Relaxed structures from a DFT study of Sn(NMe2)4 adsorbed on bare rutile SnO2(110)

They can include metastable forms and reference structures, such as a clean host or a free molecule. Learned potentials proposed many of the starting structures, and made any amorphous part.

A slab (C8H24N4O96Sn49), relaxed in r2SCAN+rVV10 with the first 72 atoms held:
181
Lattice="11.7086 0 0 4.0184 10.9974 0 0 0 37" pbc="T T F"
O 7.163 0.916 5
O 9.784 2.749 5
O 12.405 4.582 5
O 3.318 6.415 5
O 5.939 8.248 5
O 8.56 10.081 5
Sn 5.852 0 6.164
Sn 8.473 1.833 6.164
Sn 11.095 3.666 6.164
Sn 13.716 5.498 6.164
Sn 4.628 7.331 6.164
Sn 7.25 9.164 6.164
O 9.682 0.104 6.285
O 4.644 1.728 6.286
O 12.303 1.937 6.285
O 7.265 3.561 6.286
O 3.216 3.77 6.285
O 9.886 5.394 6.286
O 5.837 5.603 6.285
O 12.507 7.226 6.286
O 8.458 7.436 6.285
O 3.42 9.059 6.286
O 11.079 9.269 6.285
O 6.041 10.892 6.286
Sn 11.706 0 6.57
Sn 2.619 1.833 6.57
Sn 5.24 3.666 6.57
Sn 7.861 5.498 6.57
Sn 10.482 7.331 6.57
Sn 13.104 9.164 6.57
O 7.163 0.916 7.616
O 9.784 2.749 7.616
O 12.405 4.582 7.616
O 3.318 6.415 7.616
O 5.939 8.248 7.616
O 8.56 10.08 7.616
O 11.706 0 8.556
O 2.619 1.833 8.556
O 5.24 3.666 8.556
O 7.861 5.499 8.556
O 10.482 7.332 8.556
O 13.103 9.165 8.556
Sn 7.163 0.916 9.634
Sn 9.784 2.749 9.634
Sn 12.405 4.582 9.634
Sn 3.317 6.415 9.634
Sn 5.939 8.248 9.634
Sn 8.56 10.081 9.634
O 9.226 0.756 9.745
O 5.099 1.077 9.744
O 11.848 2.589 9.745
O 7.72 2.91 9.744
O 2.76 4.421 9.745
O 10.341 4.743 9.744
O 5.381 6.254 9.745
O 12.962 6.576 9.744
O 8.002 8.087 9.745
O 3.875 8.409 9.744
O 10.623 9.92 9.745
O 6.496 10.242 9.744
Sn 1.308 0.916 9.898
Sn 3.929 2.749 9.898
Sn 6.551 4.582 9.898
Sn 9.172 6.415 9.898
Sn 11.793 8.248 9.898
Sn 14.414 10.081 9.898
O 11.706 0 11.166
O 2.619 1.833 11.166
O 5.24 3.666 11.166
O 7.861 5.498 11.166
O 10.482 7.331 11.166
O 13.104 9.164 11.166
O 7.186 0.943 11.727
O 12.367 4.57 11.724
O 3.336 6.419 11.714
O 5.948 8.242 11.738
O 8.551 10.062 11.719
O 9.778 2.758 11.755
Sn 13.711 5.495 12.942
Sn 5.857 0.004 12.951
Sn 4.634 7.338 13.014
Sn 7.244 9.162 13.026
O 4.678 1.669 13.122
Sn 8.495 1.848 13.063
Sn 11.07 3.649 13.066
O 3.171 3.822 13.118
O 12.554 7.176 13.119
O 3.457 9.003 13.144
O 11.047 9.33 13.115
O 6.08 10.836 13.147
O 9.65 0.157 13.165
Sn 2.618 1.831 13.247
O 12.264 1.985 13.165
O 7.294 3.513 13.169
Sn 5.228 3.659 13.223
O 9.916 5.35 13.183
Sn 7.855 5.497 13.223
O 5.796 5.656 13.154
Sn 10.495 7.342 13.209
O 8.422 7.487 13.17
Sn 13.106 9.167 13.249
Sn 4.018 10.994 13.259
O 7.146 0.889 14.316
O 12.438 4.596 14.305
O 3.303 6.405 14.314
O 8.577 10.098 14.325
O 5.929 8.251 14.386
O 9.774 2.756 14.457
O 5.179 3.644 15.235
O 10.538 7.394 15.216
O 2.635 1.821 15.27
O 7.821 5.511 15.259
O 13.104 9.154 15.278
O 4.039 10.95 15.282
Sn 7.173 0.892 16.288
Sn 12.426 4.572 16.275
Sn 3.317 6.403 16.293
Sn 8.57 10.086 16.311
Sn 5.939 8.245 16.409
O 11.84 2.66 16.546
O 7.681 2.849 16.494
O 10.42 4.77 16.459
Sn 9.216 6.448 16.491
O 8.011 8.124 16.499
O 9.164 0.795 16.603
O 5.154 1.022 16.623
Sn 9.759 2.804 16.593
O 2.733 4.471 16.612
Sn 6.501 4.531 16.584
O 5.344 6.257 16.565
O 13.002 6.512 16.616
O 3.886 8.324 16.638
O 10.591 9.957 16.624
O 6.564 10.199 16.631
Sn 1.304 0.919 16.699
Sn 3.915 2.727 16.722
Sn 11.811 8.244 16.72
Sn 14.403 10.082 16.716
O 7.967 5.397 17.792
O 10.446 7.263 17.833
O 11.685 0.028 17.893
O 2.603 1.834 17.903
O 5.25 3.676 17.864
O 13.096 9.159 17.915
H 6.386 7.94 18.474
N 9.644 3.14 18.791
H 7.825 2.067 18.978
H 11.638 3.844 19.048
H 8.778 9.126 19.02
H 11.467 2.068 19.091
H 9.29 1.087 19.26
C 8.828 2.068 19.408
C 11.001 3.017 19.37
H 6.058 6.565 19.568
H 11.485 6.979 19.631
C 6.62 7.501 19.555
Sn 8.773 5.324 19.675
H 6.333 3.326 19.774
N 7.977 7.338 19.778
C 8.704 8.553 19.975
H 6.142 8.261 20.185
H 12.436 5.657 20.343
H 9.725 8.354 20.292
H 8.724 2.25 20.481
H 10.939 3.056 20.458
C 11.614 6.371 20.523
H 8.209 9.211 20.701
C 6.291 3.795 20.753
H 5.383 4.42 20.751
N 10.383 5.701 20.88
N 7.475 4.573 21.049
H 11.933 7.015 21.354
H 6.144 3.014 21.512
H 11.457 4.286 22.04
C 10.543 4.898 22.076
H 6.39 6.048 22.131
H 9.69 4.237 22.234
C 7.277 5.4 22.226
H 8.136 6.043 22.414
H 10.63 5.552 22.956
H 7.124 4.766 23.11

A slab (C8H24N4O96Sn49), relaxed in r2SCAN+rVV10 with the first 72 atoms held:
181
Lattice="11.7086 0 0 4.0184 10.9974 0 0 0 37" pbc="T T F"
O 7.163 0.916 5
O 9.784 2.749 5
O 12.405 4.582 5
O 3.318 6.415 5
O 5.939 8.248 5
O 8.56 10.081 5
Sn 5.852 0 6.164
Sn 8.473 1.833 6.164
Sn 11.095 3.666 6.164
Sn 13.716 5.498 6.164
Sn 4.628 7.331 6.164
Sn 7.25 9.164 6.164
O 9.682 0.104 6.285
O 4.644 1.728 6.286
O 12.303 1.937 6.285
O 7.265 3.561 6.286
O 3.216 3.77 6.285
O 9.886 5.394 6.286
O 5.837 5.603 6.285
O 12.507 7.226 6.286
O 8.458 7.436 6.285
O 3.42 9.059 6.286
O 11.079 9.269 6.285
O 6.041 10.892 6.286
Sn 11.706 0 6.57
Sn 2.619 1.833 6.57
Sn 5.24 3.666 6.57
Sn 7.861 5.498 6.57
Sn 10.482 7.331 6.57
Sn 13.104 9.164 6.57
O 7.163 0.916 7.616
O 9.784 2.749 7.616
O 12.405 4.582 7.616
O 3.318 6.415 7.616
O 5.939 8.248 7.616
O 8.56 10.08 7.616
O 11.706 0 8.556
O 2.619 1.833 8.556
O 5.24 3.666 8.556
O 7.861 5.499 8.556
O 10.482 7.332 8.556
O 13.103 9.165 8.556
Sn 7.163 0.916 9.634
Sn 9.784 2.749 9.634
Sn 12.405 4.582 9.634
Sn 3.317 6.415 9.634
Sn 5.939 8.248 9.634
Sn 8.56 10.081 9.634
O 9.226 0.756 9.745
O 5.099 1.077 9.744
O 11.848 2.589 9.745
O 7.72 2.91 9.744
O 2.76 4.421 9.745
O 10.341 4.743 9.744
O 5.381 6.254 9.745
O 12.962 6.576 9.744
O 8.002 8.087 9.745
O 3.875 8.409 9.744
O 10.623 9.92 9.745
O 6.496 10.242 9.744
Sn 1.308 0.916 9.898
Sn 3.929 2.749 9.898
Sn 6.551 4.582 9.898
Sn 9.172 6.415 9.898
Sn 11.793 8.248 9.898
Sn 14.414 10.081 9.898
O 11.706 0 11.166
O 2.619 1.833 11.166
O 5.24 3.666 11.166
O 7.861 5.498 11.166
O 10.482 7.331 11.166
O 13.104 9.164 11.166
O 9.765 2.714 11.719
O 12.414 4.569 11.707
O 3.326 6.402 11.707
O 5.978 8.253 11.718
O 7.147 0.882 11.768
O 8.598 10.084 11.767
Sn 4.645 7.334 12.948
Sn 8.445 1.802 13.038
Sn 11.086 3.651 12.95
Sn 2.012 5.49 12.975
Sn 7.287 9.181 13.037
O 12.265 1.988 13.15
O 7.301 3.499 13.124
O 9.927 5.33 13.101
O 12.552 7.159 13.106
O 3.466 8.999 13.098
O 6.085 10.837 13.121
Sn 9.875 10.991 13.134
O 9.651 0.148 13.174
O 4.682 1.676 13.153
Sn 2.626 1.822 13.239
Sn 5.248 3.656 13.239
O 3.179 3.823 13.152
Sn 7.868 5.484 13.235
O 5.803 5.657 13.151
Sn 10.489 7.317 13.229
O 8.427 7.479 13.176
Sn 13.115 9.151 13.227
O 11.052 9.305 13.199
Sn 4.027 10.987 13.23
O 9.776 2.787 14.302
O 12.387 4.593 14.305
O 3.315 6.436 14.303
O 5.906 8.267 14.301
O 7.165 0.936 14.464
O 8.536 10.092 14.46
O 10.539 7.228 15.244
O 13.18 9.071 15.237
O 4.071 10.94 15.246
O 2.63 1.803 15.254
O 5.264 3.651 15.256
O 7.901 5.422 15.254
Sn 9.782 2.768 16.269
Sn 12.416 4.567 16.281
Sn 3.33 6.4 16.278
Sn 5.927 8.25 16.268
O 7.939 8.069 16.442
O 9.271 0.817 16.451
O 11.805 2.633 16.536
O 2.729 4.469 16.503
O 5.356 6.307 16.54
O 10.611 9.919 16.521
Sn 7.211 0.872 16.562
Sn 11.801 8.226 16.611
Sn 8.57 10.035 16.555
Sn 14.434 10.082 16.64
Sn 1.306 0.912 16.684
O 5.147 1.017 16.73
Sn 3.94 2.738 16.653
O 7.794 2.868 16.668
Sn 6.559 4.578 16.691
O 10.405 4.689 16.654
Sn 9.169 6.397 16.659
O 13.016 6.505 16.664
O 3.903 8.331 16.653
O 6.5 10.158 16.65
O 2.547 1.95 17.841
O 5.162 3.766 17.849
O 10.451 7.395 17.842
O 13.025 9.262 17.807
O 11.693 0.002 17.871
O 7.862 5.513 17.88
N 7.427 0.758 18.889
H 6.996 8.381 18.933
N 8.56 9.809 18.872
H 8.626 7.676 19.042
H 9.331 1.681 19.062
H 7.324 2.851 19.107
H 6.644 10.665 19.082
H 13.397 10.903 19.088
H 3.926 0.837 19.186
H 5.757 2.069 19.168
C 8.005 8.512 19.336
C 8.823 0.777 19.408
H 12.704 7.16 19.439
C 6.793 1.97 19.473
C 7.654 10.828 19.462
Sn 10.52 10.03 19.838
H 13.474 8.659 19.973
H 10.325 6.675 20.291
C 12.773 7.883 20.263
H 7.9 8.533 20.426
H 8.797 0.825 20.504
H 7.629 10.711 20.545
H 6.88 1.945 20.559
N 11.489 8.435 20.644
H 4.76 1.464 21.142
C 10.587 7.38 21.089
H 13.165 7.355 21.143
H 9.672 7.8 21.512
N 10.019 10.813 21.663
H 11.089 6.824 21.891
C 5.156 0.945 22.008
H 4.302 0.625 22.625
H 5.72 1.678 22.603
H 11.267 9.442 22.665
C 10.565 10.242 22.886
H 7.072 0.017 23.466
H 9.766 9.845 23.529

A slab (C8H24N4O96Sn49), relaxed in r2SCAN+rVV10 with the first 72 atoms held:
181
Lattice="11.7086 0 0 4.0184 10.9974 0 0 0 37" pbc="T T F"
O 7.163 0.916 5
O 9.784 2.749 5
O 12.405 4.582 5
O 3.318 6.415 5
O 5.939 8.248 5
O 8.56 10.081 5
Sn 5.852 0 6.164
Sn 8.473 1.833 6.164
Sn 11.095 3.666 6.164
Sn 13.716 5.498 6.164
Sn 4.628 7.331 6.164
Sn 7.25 9.164 6.164
O 9.682 0.104 6.285
O 4.644 1.728 6.286
O 12.303 1.937 6.285
O 7.265 3.561 6.286
O 3.216 3.77 6.285
O 9.886 5.394 6.286
O 5.837 5.603 6.285
O 12.507 7.226 6.286
O 8.458 7.436 6.285
O 3.42 9.059 6.286
O 11.079 9.269 6.285
O 6.041 10.892 6.286
Sn 11.706 0 6.57
Sn 2.619 1.833 6.57
Sn 5.24 3.666 6.57
Sn 7.861 5.498 6.57
Sn 10.482 7.331 6.57
Sn 13.104 9.164 6.57
O 7.163 0.916 7.616
O 9.784 2.749 7.616
O 12.405 4.582 7.616
O 3.318 6.415 7.616
O 5.939 8.248 7.616
O 8.56 10.08 7.616
O 11.706 0 8.556
O 2.619 1.833 8.556
O 5.24 3.666 8.556
O 7.861 5.499 8.556
O 10.482 7.332 8.556
O 13.103 9.165 8.556
Sn 7.163 0.916 9.634
Sn 9.784 2.749 9.634
Sn 12.405 4.582 9.634
Sn 3.317 6.415 9.634
Sn 5.939 8.248 9.634
Sn 8.56 10.081 9.634
O 9.226 0.756 9.745
O 5.099 1.077 9.744
O 11.848 2.589 9.745
O 7.72 2.91 9.744
O 2.76 4.421 9.745
O 10.341 4.743 9.744
O 5.381 6.254 9.745
O 12.962 6.576 9.744
O 8.002 8.087 9.745
O 3.875 8.409 9.744
O 10.623 9.92 9.745
O 6.496 10.242 9.744
Sn 1.308 0.916 9.898
Sn 3.929 2.749 9.898
Sn 6.551 4.582 9.898
Sn 9.172 6.415 9.898
Sn 11.793 8.248 9.898
Sn 14.414 10.081 9.898
O 11.706 0 11.166
O 2.619 1.833 11.166
O 5.24 3.666 11.166
O 7.861 5.498 11.166
O 10.482 7.331 11.166
O 13.104 9.164 11.166
O 7.186 0.943 11.727
O 12.367 4.57 11.723
O 3.336 6.419 11.714
O 5.948 8.242 11.738
O 8.552 10.062 11.72
O 9.778 2.758 11.755
Sn 13.712 5.495 12.941
Sn 5.857 0.004 12.952
Sn 4.634 7.338 13.014
Sn 7.245 9.162 13.026
O 4.679 1.669 13.121
Sn 8.495 1.848 13.063
Sn 11.07 3.649 13.066
O 3.171 3.822 13.118
O 12.554 7.176 13.119
O 3.457 9.003 13.144
O 11.047 9.33 13.115
O 6.08 10.836 13.147
O 9.65 0.157 13.165
Sn 2.618 1.831 13.246
O 12.264 1.985 13.166
O 7.295 3.513 13.169
Sn 5.228 3.659 13.223
O 9.916 5.35 13.183
Sn 7.855 5.497 13.223
O 5.796 5.656 13.154
Sn 10.496 7.342 13.209
O 8.422 7.487 13.17
Sn 13.106 9.167 13.25
Sn 4.018 10.994 13.259
O 7.146 0.89 14.317
O 12.439 4.596 14.303
O 3.303 6.406 14.314
O 8.577 10.098 14.325
O 5.929 8.252 14.386
O 9.773 2.756 14.457
O 5.181 3.642 15.235
O 10.539 7.396 15.216
O 2.636 1.82 15.27
O 7.821 5.51 15.259
O 13.104 9.155 15.278
O 4.04 10.95 15.282
Sn 7.174 0.893 16.289
Sn 12.427 4.572 16.273
Sn 3.317 6.404 16.293
Sn 8.57 10.086 16.312
Sn 5.939 8.245 16.408
O 11.841 2.659 16.539
O 7.682 2.849 16.502
O 10.42 4.771 16.453
Sn 9.216 6.447 16.488
O 8.011 8.124 16.498
O 9.164 0.796 16.606
O 5.155 1.022 16.625
Sn 9.761 2.804 16.593
O 2.733 4.471 16.61
Sn 6.501 4.531 16.585
O 5.344 6.257 16.564
O 13.003 6.513 16.615
O 3.887 8.324 16.638
O 10.592 9.957 16.625
O 6.564 10.199 16.632
Sn 1.304 0.919 16.698
Sn 3.915 2.727 16.721
Sn 11.811 8.244 16.72
Sn 14.403 10.082 16.717
O 7.968 5.401 17.792
O 10.446 7.259 17.833
O 11.683 0.031 17.893
O 2.602 1.835 17.902
O 5.248 3.679 17.864
O 13.096 9.158 17.916
H 6.381 7.942 18.471
N 9.663 3.152 18.79
H 7.862 2.051 18.995
H 11.648 3.886 19.026
H 8.78 9.129 19.001
H 11.503 2.108 19.084
H 9.343 1.097 19.275
C 8.867 2.072 19.419
C 11.025 3.052 19.358
H 6.058 6.571 19.571
H 11.484 6.999 19.64
C 6.618 7.508 19.553
Sn 8.776 5.338 19.674
H 6.36 3.313 19.764
N 7.975 7.349 19.774
C 8.7 8.567 19.962
H 6.139 8.27 20.18
H 9.719 8.372 20.287
H 10.972 3.101 20.446
H 12.435 5.682 20.36
H 8.765 2.261 20.492
C 11.61 6.393 20.534
C 6.306 3.784 20.741
H 5.388 4.394 20.732
H 8.201 9.232 20.677
N 10.379 5.72 20.885
N 7.477 4.579 21.042
H 11.922 7.04 21.365
H 6.167 3.001 21.501
H 11.453 4.308 22.05
C 10.537 4.916 22.082
H 6.37 6.041 22.119
H 9.685 4.253 22.235
C 7.265 5.404 22.217
H 8.116 6.058 22.407
H 10.619 5.57 22.963
H 7.117 4.769 23.102
